Relaxed surfaces of YCaLiMg3N4 (Pc)

Miller indices refer to the conventional cell with roughly a = 5.9 Å, b = 7.0 Å, c = 6.1 Å, beta = 90.2°. A slab's termination, or an adsorbate's site, needn't be the most stable one. Unless it was free, the lattice is the bulk crystal's, which may come from another functional.

A (100) slab (4 Ca, 4 Li, 12 Mg, 16 N and 4 Y atoms), relaxed in r2SCAN+rVV10 with the first 16 atoms held:
40
Lattice="6.0616 0 0 0 6.9975 0 0 0 25.5424" pbc="T T F"
N 2.016 0.831 11.18
N 5.047 6.167 11.18
N 5.05 2.603 11.372
N 2.019 4.395 11.372
Mg 1.026 2.527 11.941
Mg 4.057 4.471 11.941
Mg 4.026 0.797 12.006
Mg 0.995 6.201 12.006
Mg 5.012 2.673 13.537
Mg 1.981 4.324 13.537
Li 2.084 0.937 13.576
Li 5.115 6.061 13.576
N 0.963 2.598 14.14
N 3.993 4.4 14.14
N 4.12 0.854 14.196
N 1.089 6.143 14.196
Li 2.083 0.952 7.51
Li 5.113 6.045 7.51
Mg 4.978 2.672 7.591
Mg 1.948 4.325 7.591
N 0.917 2.627 8.253
N 3.948 4.37 8.253
N 4.117 0.888 8.364
N 1.086 6.109 8.364
Y 0.057 0.815 9.544
Y 3.088 6.183 9.544
Ca 3.028 2.608 9.757
Ca 6.058 4.39 9.757
Y 0.065 0.847 15.474
Y 3.096 6.15 15.474
Ca 3.025 2.615 15.637
Ca 6.056 4.382 15.637
N 2.021 0.849 17.136
N 5.052 6.148 17.136
N 5.086 2.609 17.224
N 2.055 4.389 17.224
Mg 4.058 0.884 17.812
Mg 1.032 2.626 17.824
Mg 4.062 4.371 17.824
Mg 1.028 6.114 17.812

A (010) slab (4 Ca, 4 Li, 12 Mg, 16 N and 4 Y atoms), relaxed in r2SCAN+rVV10:
40
Lattice="5.8868 0 0 0.0225 6.0615 0 0 0 27.7016" pbc="T T F"
Li 5.516 2.983 6.78
N 1.106 1.973 7.658
Mg 2.428 3.583 7.672
N 4.392 4.205 7.763
Y 5.735 6.059 7.914
Mg 2.249 1.052 9.125
N 1.515 5.049 9.316
Ca 5.775 2.981 9.448
N 4.355 0.857 9.518
Mg 3.662 4.975 9.555
Ca 0.015 0.016 11.241
Mg 3.659 1.891 11.187
N 1.53 1.977 11.238
N 4.255 3.921 11.262
Mg 2.086 3.981 11.326
Li 3.732 5.084 12.881
N 4.339 1.039 13.007
Y 5.63 3.048 13.013
N 1.339 5.015 13
Mg 2.149 0.966 13.081
Mg 2.161 3.996 14.62
Y 5.619 0.017 14.689
N 1.328 1.984 14.701
N 4.35 4.07 14.695
Li 3.721 2.053 14.82
N 4.244 0.89 16.439
Mg 2.075 0.95 16.376
Ca 0.026 3.047 16.461
Mg 3.671 4.922 16.515
N 1.541 5.008 16.464
Mg 3.65 1.944 18.147
N 4.367 3.888 18.183
Ca 5.786 6.012 18.254
N 1.503 2.018 18.386
Mg 2.26 4.083 18.577
Y 5.724 3.028 19.787
N 4.381 1.174 19.938
Mg 2.417 0.553 20.029
N 1.117 5.004 20.044
Li 5.527 6.014 20.922

A (102) slab (8 Ca, 8 Li, 24 Mg, 32 N and 8 Y atoms), relaxed in r2SCAN+rVV10 with the first 40 atoms held:
80
Lattice="6.9975 0 0 0 13.2224 0 0 0 25.0821" pbc="T T F"
Mg 4.471 2.86 10.349
Mg 2.527 9.471 10.349
Mg 0.797 2.931 10.351
Mg 6.201 9.543 10.351
N 6.167 1.731 10.884
N 0.831 8.343 10.884
N 2.603 1.902 10.974
N 4.395 8.513 10.974
Y 6.17 6.48 11.111
Y 0.827 13.091 11.111
Ca 4.38 0.046 11.164
Ca 2.618 6.657 11.164
N 4.4 4.847 11.293
N 2.598 11.458 11.293
N 0.854 4.839 11.431
N 6.143 11.45 11.431
Mg 2.673 3.846 11.925
Mg 4.324 10.457 11.925
Li 6.061 3.834 12.035
Li 0.937 10.446 12.035
Mg 2.527 1.481 13.047
Mg 6.201 1.552 13.049
Mg 4.471 8.092 13.047
Mg 0.797 8.163 13.049
N 0.831 0.352 13.582
N 6.167 6.963 13.582
N 4.395 0.522 13.672
N 2.603 7.133 13.672
Y 0.827 5.101 13.809
Y 6.17 11.712 13.809
Ca 4.38 5.278 13.863
Ca 2.618 11.889 13.863
N 2.598 3.468 13.991
N 4.4 10.079 13.991
N 6.143 3.459 14.129
N 0.854 10.071 14.129
Mg 4.324 2.467 14.624
Mg 2.673 9.078 14.624
Li 0.937 2.455 14.733
Li 6.061 9.066 14.733
Mg 2.488 4.298 7.742
Mg 4.509 10.909 7.742
Mg 6.192 4.294 7.826
Mg 0.805 10.905 7.826
N 0.83 3.149 8.225
N 6.168 9.761 8.225
N 4.361 3.351 8.27
N 2.636 9.962 8.27
Ca 2.651 1.432 8.402
Ca 4.346 8.043 8.402
Y 6.176 1.201 8.456
Y 0.822 7.812 8.456
N 2.552 6.252 8.607
N 4.445 12.863 8.607
N 6.152 6.238 8.733
N 0.846 12.849 8.733
Mg 4.292 5.273 9.254
Mg 2.705 11.884 9.254
Li 0.944 5.217 9.407
Li 6.054 11.828 9.407
Mg 0.775 0.154 15.737
Mg 6.222 6.765 15.737
Mg 4.491 0.09 15.759
Mg 2.507 6.701 15.759
N 0.824 5.491 16.115
N 6.173 12.102 16.115
N 4.392 5.758 16.303
N 2.606 12.369 16.303
Y 6.205 3.769 16.483
Y 0.793 10.38 16.483
Ca 2.636 3.929 16.61
Ca 4.362 10.54 16.61
N 4.4 2.055 16.69
N 2.598 8.666 16.69
N 0.844 2.064 16.764
N 6.154 8.675 16.764
Mg 2.619 1.072 17.26
Mg 4.379 7.683 17.26
Li 6.134 1.134 17.465
Li 0.864 7.745 17.465

A (101) slab (6 Ca, 6 Li, 18 Mg, 24 N and 6 Y atoms), relaxed in r2SCAN+rVV10 with the first 26 atoms held:
60
Lattice="6.9975 0 0 0 8.434 0 0 0 27.9142" pbc="T T F"
Mg 4.324 1.222 11.703
Li 0.937 1.176 11.803
Y 0.827 3.978 11.774
Ca 4.38 4.129 11.881
Mg 0.797 7.122 12.033
Mg 4.471 7.056 12.009
N 6.167 5.815 12.154
N 2.603 5.947 12.294
N 4.4 0.202 13.539
N 0.854 0.15 13.667
Mg 2.673 7.485 13.818
Y 6.17 1.807 13.889
Li 6.061 7.439 13.918
Ca 2.618 1.958 13.996
Mg 2.527 4.885 14.124
Mg 6.201 4.952 14.149
N 0.831 3.645 14.27
N 4.395 3.777 14.409
N 2.598 6.466 15.654
N 6.143 6.414 15.782
Mg 4.324 5.315 15.933
Li 0.937 5.269 16.033
Y 0.827 8.071 16.004
Ca 4.38 8.222 16.112
Mg 4.471 2.715 16.24
Mg 0.797 2.782 16.264
Ca 4.365 0.525 7.722
Mg 4.491 3.326 7.895
Mg 0.823 2.815 7.952
N 6.001 2.006 8.111
N 2.758 2.117 8.118
N 4.409 4.698 9.427
N 0.841 4.505 9.508
Li 6.053 3.334 9.732
Mg 2.696 3.485 9.656
Y 6.206 6.131 9.738
Mg 2.41 0.838 9.818
Ca 2.621 6.33 9.782
Mg 6.274 0.857 9.868
N 0.823 7.965 10.144
N 4.381 8.14 10.059
N 2.594 2.388 11.439
N 6.142 2.325 11.571
N 6.166 1.466 16.314
N 2.614 1.643 16.531
N 4.392 4.346 17.737
Y 6.111 6.039 18.121
Mg 2.786 3.136 18.191
N 0.85 4.198 18.204
Ca 2.632 6.072 18.247
Mg 2.528 0.492 18.293
Mg 6.191 0.613 18.261
N 0.813 7.684 18.332
Li 5.868 3.198 18.374
N 4.408 7.852 18.541
N 2.478 1.833 19.869
N 6.231 1.8 19.932
Li 0.808 0.388 20.114
Mg 4.362 1.05 20.102
Y 0.815 3.158 20.246
